Relaxed structures: Pmmn Cu3Al(100) on Fm-3m NiSi2(111)

4 cells of Cu3Al(100) on 7 of NiSi2(111), with [01-2] along [2-31]; the film is strained by −1.4% and −3.2% in the plane and +1.3% along its normal. The learned potential PET-MAD placed the film on the substrate, for up to three pairs of terminations. DFT then relaxed up to 6 Å on each side of the interface, with the rest of the substrate held and the rest of the film rigid, and the same atoms of each slab alone.

The interface (24 Al, 72 Cu, 28 Ni and 56 Si atoms), relaxed in r2SCAN+rVV10:
180
Lattice="-1.9002 9.8737 0 -7.6007 -6.5824 0 0 0 38.4" pbc="T T F"
Si -7.604 -4.384 7.527
Si -5.704 -1.093 7.527
Si -1.903 -1.093 7.527
Si -7.604 2.198 7.527
Si -3.803 2.198 7.527
Si -5.704 5.489 7.527
Si -1.903 5.489 7.527
Ni -5.704 -3.287 8.287
Ni -7.604 0.004 8.287
Ni -3.804 0.004 8.287
Ni -0.004 0.004 8.287
Ni -5.704 3.296 8.287
Ni -1.904 3.296 8.287
Ni -3.804 6.587 8.287
Si -7.604 -2.189 9.007
Si -3.804 -2.189 9.007
Si -5.704 1.102 9.007
Si -1.903 1.102 9.007
Si -7.604 4.393 9.007
Si -3.804 4.393 9.007
Si -1.903 7.684 9.007
Si -5.703 -3.29 10.574
Si -7.603 0.001 10.574
Si -3.803 0.001 10.574
Si -0.003 0.001 10.574
Si -5.703 3.292 10.574
Si -1.903 3.292 10.574
Si -3.803 6.584 10.574
Ni -7.604 -2.193 11.371
Ni -3.803 -2.193 11.371
Ni -5.703 1.099 11.371
Ni -1.903 1.099 11.371
Ni -7.604 4.39 11.371
Ni -3.803 4.39 11.371
Ni -1.903 7.681 11.371
Si -7.603 -4.387 12.121
Si -5.703 -1.096 12.121
Si -1.902 -1.096 12.121
Si -7.603 2.196 12.121
Si -3.802 2.196 12.121
Si -5.703 5.487 12.121
Si -1.902 5.487 12.121
Si -7.599 -2.197 13.674
Si -3.811 -2.208 13.681
Si -5.695 1.091 13.683
Si -1.906 1.107 13.682
Si -7.607 4.382 13.679
Si -3.811 4.384 13.683
Si -1.894 7.674 13.681
Ni -1.905 -1.099 14.413
Ni -7.585 2.186 14.449
Ni -1.896 5.474 14.437
Ni -7.601 -4.382 14.455
Ni -5.699 -1.111 14.459
Ni -3.805 2.201 14.466
Ni -5.719 5.468 14.467
Si -7.598 -0.009 15.22
Si -3.791 -0.003 15.208
Si -9.496 3.279 15.175
Si -1.897 3.289 15.247
Si -3.803 6.576 15.169
Si -5.702 -3.3 15.271
Si -5.7 3.282 15.281
Si -1.902 -1.099 16.748
Si -7.603 -4.373 16.799
Si -5.695 -1.113 16.804
Si -7.588 2.195 16.803
Si -3.794 2.213 16.824
Si -5.732 5.47 16.824
Si -1.889 5.492 16.777
Ni -3.806 6.593 17.399
Ni -1.903 9.861 17.408
Ni -7.598 0.016 17.499
Ni -3.774 0.004 17.472
Ni -1.895 3.304 17.549
Ni -5.708 -3.293 17.584
Ni -5.698 3.295 17.609
Si -1.839 1.086 18.246
Si -1.943 7.671 18.235
Si -3.771 -2.162 18.252
Si -7.611 -2.147 18.278
Si -5.651 1.06 18.251
Si -7.665 4.336 18.302
Si -3.789 4.467 18.262
Cu -4.518 -0.367 20.044
Cu -0.243 0.407 19.993
Cu -3.6 6.228 19.99
Cu -5.98 -4.463 20.307
Cu -6.445 -2.063 20.305
Al -6.975 0.416 20.286
Cu -5.06 2.106 20.27
Cu -7.41 2.945 20.321
Al -0.79 2.865 20.271
Cu -3.115 3.713 20.326
Al -5.505 4.562 20.304
Cu -1.214 5.356 20.291
Cu -4.087 -2.832 20.388
Al -2.166 -1.211 20.414
Cu -2.654 1.236 20.386
Cu -1.72 7.831 20.45
Cu -7.417 -4.793 22.349
Cu -5.983 -0.668 22.34
Cu -7.891 -2.31 22.429
Cu -3.626 -1.453 22.431
Cu -8.349 0.141 22.431
Cu -1.695 0.181 22.438
Al -4.106 0.983 22.4
Cu -6.47 1.813 22.403
Al -8.853 2.649 22.424
Cu -2.19 2.648 22.411
Cu -4.59 3.449 22.395
Cu -6.93 4.272 22.432
Al -2.678 5.118 22.387
Cu -5.015 5.939 22.383
Cu -3.159 7.546 22.442
Al -5.512 -3.137 22.45
Cu -5.982 -4.506 24.532
Cu -4.075 -2.846 24.521
Cu -6.445 -2.017 24.513
Al -2.173 -1.206 24.526
Cu -4.557 -0.39 24.531
Al -6.92 0.434 24.512
Cu -0.268 0.447 24.53
Cu -2.666 1.272 24.518
Cu -5.017 2.098 24.516
Cu -7.398 2.903 24.517
Al -0.751 2.896 24.512
Cu -3.126 3.72 24.515
Al -5.495 4.558 24.512
Cu -1.235 5.375 24.519
Cu -3.595 6.201 24.536
Cu -1.699 7.833 24.53
Cu -7.408 -4.774 26.635
Al -5.505 -3.121 26.635
Cu -7.881 -2.303 26.637
Cu -3.606 -1.485 26.637
Cu -5.983 -0.66 26.635
Cu -8.356 0.16 26.637
Cu -1.706 0.166 26.637
Al -4.08 0.993 26.635
Cu -6.456 1.811 26.637
Al -8.831 2.639 26.635
Cu -2.18 2.629 26.637
Cu -4.558 3.454 26.635
Cu -6.931 4.274 26.637
Al -2.655 5.107 26.635
Cu -5.031 5.925 26.637
Cu -3.133 7.568 26.635
Cu -5.982 -4.497 28.729
Cu -4.092 -2.854 28.733
Cu -6.449 -2.036 28.732
Al -2.187 -1.215 28.74
Cu -4.557 -0.383 28.729
Al -6.937 0.43 28.74
Cu -0.274 0.432 28.732
Cu -2.667 1.26 28.733
Cu -5.024 2.078 28.732
Cu -7.417 2.905 28.733
Al -0.761 2.899 28.74
Cu -3.132 3.731 28.729
Al -5.512 4.544 28.74
Cu -1.241 5.374 28.733
Cu -3.599 6.192 28.732
Cu -1.707 7.845 28.729
Cu -7.402 -4.768 30.84
Cu -7.877 -2.301 30.834
Cu -3.599 -1.479 30.843
Cu -5.977 -0.653 30.84
Cu -8.35 0.167 30.843
Cu -1.701 0.167 30.834
Cu -6.452 1.813 30.834
Cu -2.174 2.635 30.843
Cu -4.552 3.461 30.84
Cu -6.925 4.281 30.843
Cu -5.027 5.927 30.834
Cu -3.127 7.575 30.84
Al -5.502 -3.124 30.942
Al -4.077 0.99 30.942
Al -8.827 2.636 30.942
Al -2.652 5.104 30.942

The strained slab of Pmmn Cu3Al(100) alone (24 Al and 72 Cu atoms), relaxed in r2SCAN+rVV10:
96
Lattice="-1.9002 9.8737 0 -7.6007 -6.5824 0 0 0 24" pbc="T T F"
Al -2.174 -1.205 6.597
Al -6.924 0.44 6.597
Al -0.748 2.909 6.597
Al -5.499 4.554 6.597
Cu -5.976 -4.503 6.714
Cu -4.081 -2.859 6.723
Cu -6.448 -2.039 6.723
Cu -4.551 -0.389 6.714
Cu -0.273 0.43 6.723
Cu -2.656 1.256 6.723
Cu -5.023 2.075 6.723
Cu -7.407 2.901 6.722
Cu -3.126 3.725 6.714
Cu -1.231 5.369 6.723
Cu -3.598 6.19 6.723
Cu -1.701 7.839 6.714
Cu -7.405 -4.741 8.815
Al -5.488 -3.094 8.829
Cu -7.866 -2.28 8.844
Cu -3.575 -1.46 8.816
Cu -5.98 -0.627 8.815
Cu -8.325 0.186 8.815
Cu -1.69 0.188 8.843
Al -4.062 1.02 8.829
Cu -6.441 1.833 8.843
Al -8.813 2.666 8.829
Cu -2.149 2.654 8.816
Cu -4.555 3.487 8.816
Cu -6.9 4.3 8.815
Al -2.637 5.134 8.829
Cu -5.016 5.948 8.843
Cu -3.13 7.601 8.815
Cu -5.961 -4.46 10.929
Cu -4.058 -2.8 10.928
Cu -6.429 -1.979 10.928
Al -2.158 -1.161 10.938
Cu -4.536 -0.346 10.929
Al -6.908 0.485 10.938
Cu -0.253 0.49 10.928
Cu -2.633 1.314 10.928
Cu -5.004 2.135 10.928
Cu -7.384 2.96 10.928
Al -0.733 2.953 10.938
Cu -3.11 3.768 10.929
Al -5.483 4.599 10.938
Cu -1.208 5.428 10.928
Cu -3.579 6.249 10.928
Cu -1.685 7.882 10.929
Cu -7.393 -4.75 13.05
Al -5.49 -3.097 13.049
Cu -5.968 -0.636 13.05
Al -4.064 1.017 13.049
Al -8.815 2.663 13.049
Cu -4.543 3.478 13.05
Al -2.639 5.131 13.049
Cu -3.118 7.592 13.05
Cu -7.866 -2.279 13.051
Cu -3.59 -1.462 13.052
Cu -8.34 0.184 13.052
Cu -1.69 0.189 13.051
Cu -6.441 1.835 13.051
Cu -2.165 2.652 13.052
Cu -6.915 4.298 13.052
Cu -5.016 5.949 13.051
Cu -5.966 -4.473 15.143
Cu -4.076 -2.831 15.147
Cu -6.433 -2.012 15.147
Cu -4.541 -0.36 15.143
Cu -0.258 0.456 15.147
Cu -2.651 1.283 15.147
Cu -5.008 2.101 15.147
Cu -7.401 2.929 15.147
Cu -3.116 3.755 15.143
Cu -1.226 5.397 15.147
Cu -3.583 6.215 15.147
Cu -1.691 7.869 15.143
Al -2.171 -1.192 15.154
Al -6.921 0.454 15.154
Al -0.746 2.922 15.154
Al -5.496 4.568 15.154
Cu -7.861 -2.277 17.248
Cu -1.686 0.191 17.248
Cu -6.436 1.837 17.248
Cu -5.011 5.951 17.248
Cu -7.387 -4.744 17.255
Cu -3.584 -1.455 17.257
Cu -5.962 -0.63 17.255
Cu -8.334 0.19 17.257
Cu -2.159 2.659 17.257
Cu -4.537 3.484 17.255
Cu -6.909 4.304 17.257
Cu -3.111 7.598 17.255
Al -5.486 -3.1 17.357
Al -4.061 1.014 17.357
Al -8.812 2.659 17.357
Al -2.636 5.128 17.357
